Relaxed structures: Fd-3m LiGa(100) on Pm-3m ScPt(110)

5 cells of LiGa(100) on 6 of ScPt(110), with [031] along [1-10]; the film is strained by +1.4% and −4.4% in the plane and +1.6% along its normal. The learned potential PET-MAD placed the film on the substrate, for up to three pairs of terminations. DFT then relaxed up to 6 Å on each side of the interface, with the rest of the substrate held and the rest of the film rigid, and the same atoms of each slab alone.

The interface (40 Ga, 40 Li, 30 Pt and 30 Sc atoms), relaxed in r2SCAN+rVV10:
140
Lattice="0 9.2831 0 -9.8462 0 0 0 0 36" pbc="T T F"
Sc -9.843 4.632 6.53
Sc -6.561 4.632 6.53
Sc -3.279 4.632 6.53
Sc -9.843 9.274 6.53
Sc -6.561 9.274 6.53
Sc -3.279 9.274 6.53
Pt -8.205 2.309 6.787
Pt -4.923 2.309 6.787
Pt -1.641 2.309 6.787
Pt -8.205 6.95 6.787
Pt -4.923 6.95 6.787
Pt -1.641 6.95 6.787
Pt -8.209 4.631 8.831
Pt -4.927 4.631 8.831
Pt -1.645 4.631 8.831
Pt -8.209 9.273 8.831
Pt -4.927 9.273 8.831
Pt -1.645 9.273 8.831
Sc -6.565 2.311 8.876
Sc -3.282 2.311 8.876
Sc 0 2.311 8.876
Sc -6.565 6.952 8.876
Sc -3.282 6.952 8.876
Sc 0 6.952 8.876
Sc -6.564 0 11.165
Sc -3.282 0 11.165
Sc 0 0 11.165
Pt -8.205 2.321 11.165
Pt -4.923 2.321 11.165
Pt -1.641 2.321 11.165
Sc -6.564 4.641 11.165
Sc -3.282 4.641 11.165
Sc 0 4.641 11.165
Pt -8.205 6.962 11.165
Pt -4.923 6.962 11.165
Pt -1.641 6.962 11.165
Pt -4.963 0.034 13.386
Sc -9.821 2.316 13.426
Pt -4.857 4.613 13.381
Sc -6.623 6.936 13.41
Sc -3.225 6.981 13.406
Pt -8.125 0.001 13.544
Sc -3.318 2.308 13.506
Pt -1.715 4.626 13.532
Pt -8.32 4.668 13.505
Sc -0.012 6.968 13.459
Pt -1.555 9.268 13.489
Sc -6.497 2.338 13.556
Pt -4.909 6.959 15.365
Pt -1.573 2.215 15.572
Pt -8.236 2.417 15.619
Sc -3.252 0.044 15.717
Sc -6.639 4.667 15.722
Pt -8.264 6.805 15.69
Pt -1.655 7.134 15.69
Sc -9.666 0 15.787
Sc -3.496 4.634 15.841
Sc -0.219 4.64 15.784
Sc -6.408 9.207 15.844
Pt -5.075 2.321 16.484
Ga -0.039 2.298 17.748
Li -2.85 2.779 17.856
Li -5.002 6.915 17.857
Li -7.137 1.669 17.965
Ga -1.859 5.934 17.969
Ga -8.108 7.952 18
Li -8.594 5.164 18.099
Li -1.351 8.722 18.081
Ga -4.272 0.454 18.189
Ga -5.771 4.124 18.229
Li -0.956 4.07 19.524
Li -9.071 0.508 19.561
Ga -3.879 5.064 19.595
Ga -0.074 6.934 19.615
Li -3.112 7.802 19.648
Ga -6.092 8.78 19.619
Ga -2.076 1.323 19.747
Li -6.872 6.07 19.679
Li -4.978 2.291 19.766
Ga -7.922 3.259 19.752
Li -4.103 0.387 21.224
Ga -7.023 1.337 21.228
Ga -2.965 3.245 21.232
Li -5.874 4.189 21.215
Ga -8.927 5.098 21.224
Li -1.988 5.971 21.199
Ga -4.983 6.926 21.237
Li -8.007 7.893 21.2
Ga -1.077 8.763 21.225
Li -0.078 2.301 21.285
Li -2.066 1.341 22.806
Ga -4.995 2.292 22.832
Li -7.92 3.242 22.804
Li -3.979 5.077 22.826
Ga -6.959 6.007 22.821
Li -0.072 6.933 22.811
Ga -3.03 7.853 22.826
Li -6.01 8.783 22.817
Ga -8.947 0.435 22.861
Ga -1.044 4.149 22.868
Ga -4.009 0.434 24.392
Li -6.966 1.361 24.419
Ga -0.071 2.29 24.392
Li -3.027 3.218 24.419
Ga -5.979 4.147 24.392
Li -8.935 5.075 24.419
Ga -2.04 6.004 24.392
Li -4.997 6.931 24.419
Ga -7.948 7.86 24.392
Li -1.058 8.788 24.419
Li -8.933 0.433 26.006
Ga -2.04 1.361 25.979
Li -4.995 2.289 26.006
Ga -7.948 3.218 25.979
Li -1.056 4.146 26.006
Ga -4.009 5.074 25.979
Li -6.964 6.002 26.006
Ga -0.071 6.931 25.979
Li -3.025 7.859 26.006
Ga -5.978 8.788 25.979
Li -4.003 0.435 27.566
Ga -6.961 1.361 27.6
Li -0.065 2.291 27.566
Ga -3.022 3.218 27.6
Li -5.973 4.148 27.566
Ga -8.93 5.075 27.6
Li -2.034 6.004 27.566
Ga -4.992 6.931 27.6
Li -7.942 7.861 27.566
Ga -1.053 8.788 27.6
Ga -8.93 0.434 29.139
Ga -4.992 2.291 29.139
Ga -1.053 4.148 29.139
Ga -6.961 6.004 29.139
Ga -3.022 7.861 29.139
Li -2.037 1.357 29.56
Li -7.945 3.214 29.56
Li -4.007 5.07 29.56
Li -0.068 6.927 29.56
Li -5.976 8.784 29.56

The strained slab of Fd-3m LiGa(100) alone (40 Ga and 40 Li atoms), relaxed in r2SCAN+rVV10:
80
Lattice="0 9.2831 0 -9.8462 0 0 0 0 25.6" pbc="T T F"
Li -6.961 1.361 6.748
Li -3.022 3.218 6.748
Li -8.93 5.075 6.748
Li -4.991 6.931 6.748
Li -1.053 8.788 6.748
Ga -4.008 0.434 7.202
Ga -0.069 2.291 7.202
Ga -5.977 4.147 7.202
Ga -2.038 6.004 7.202
Ga -7.946 7.861 7.202
Li -8.931 0.434 8.777
Ga -2.038 1.362 8.788
Li -4.992 2.291 8.777
Ga -7.946 3.219 8.788
Li -1.054 4.147 8.777
Ga -4.007 5.075 8.788
Li -6.962 6.004 8.777
Ga -0.069 6.932 8.788
Li -3.023 7.86 8.777
Ga -5.977 8.789 8.788
Li -4.007 0.434 10.344
Li -0.069 2.291 10.344
Li -5.976 4.147 10.344
Li -2.038 6.004 10.344
Li -7.946 7.861 10.344
Ga -6.962 1.362 10.389
Ga -3.023 3.219 10.389
Ga -8.931 5.075 10.389
Ga -4.993 6.932 10.389
Ga -1.054 8.789 10.389
Ga -8.932 0.433 11.992
Li -2.039 1.363 11.973
Ga -4.994 2.29 11.992
Li -7.946 3.219 11.973
Ga -1.055 4.147 11.992
Li -4.008 5.076 11.973
Ga -6.963 6.003 11.992
Li -0.069 6.933 11.973
Ga -3.024 7.86 11.992
Li -5.977 8.789 11.973
Ga -4.008 0.434 13.568
Li -6.965 1.362 13.595
Ga -0.07 2.291 13.568
Li -3.026 3.218 13.595
Ga -5.977 4.147 13.568
Li -8.934 5.075 13.595
Ga -2.039 6.004 13.568
Li -4.995 6.931 13.595
Ga -7.946 7.861 13.568
Li -1.057 8.788 13.595
Li -8.932 0.433 15.182
Ga -2.039 1.362 15.155
Li -4.993 2.289 15.182
Ga -7.946 3.218 15.155
Li -1.055 4.146 15.182
Ga -4.008 5.075 15.155
Li -6.963 6.003 15.182
Ga -0.069 6.931 15.155
Li -3.024 7.859 15.182
Ga -5.977 8.788 15.155
Li -4.002 0.435 16.742
Li -0.063 2.292 16.742
Li -5.971 4.148 16.742
Li -2.033 6.005 16.742
Li -7.94 7.861 16.742
Ga -6.96 1.362 16.776
Ga -3.021 3.218 16.776
Ga -8.929 5.075 16.776
Ga -4.99 6.931 16.776
Ga -1.052 8.788 16.776
Ga -8.929 0.435 18.315
Ga -4.99 2.291 18.315
Ga -1.052 4.148 18.315
Ga -6.96 6.005 18.315
Ga -3.021 7.861 18.315
Li -2.036 1.357 18.736
Li -7.944 3.214 18.736
Li -4.005 5.071 18.736
Li -0.067 6.927 18.736
Li -5.974 8.784 18.736
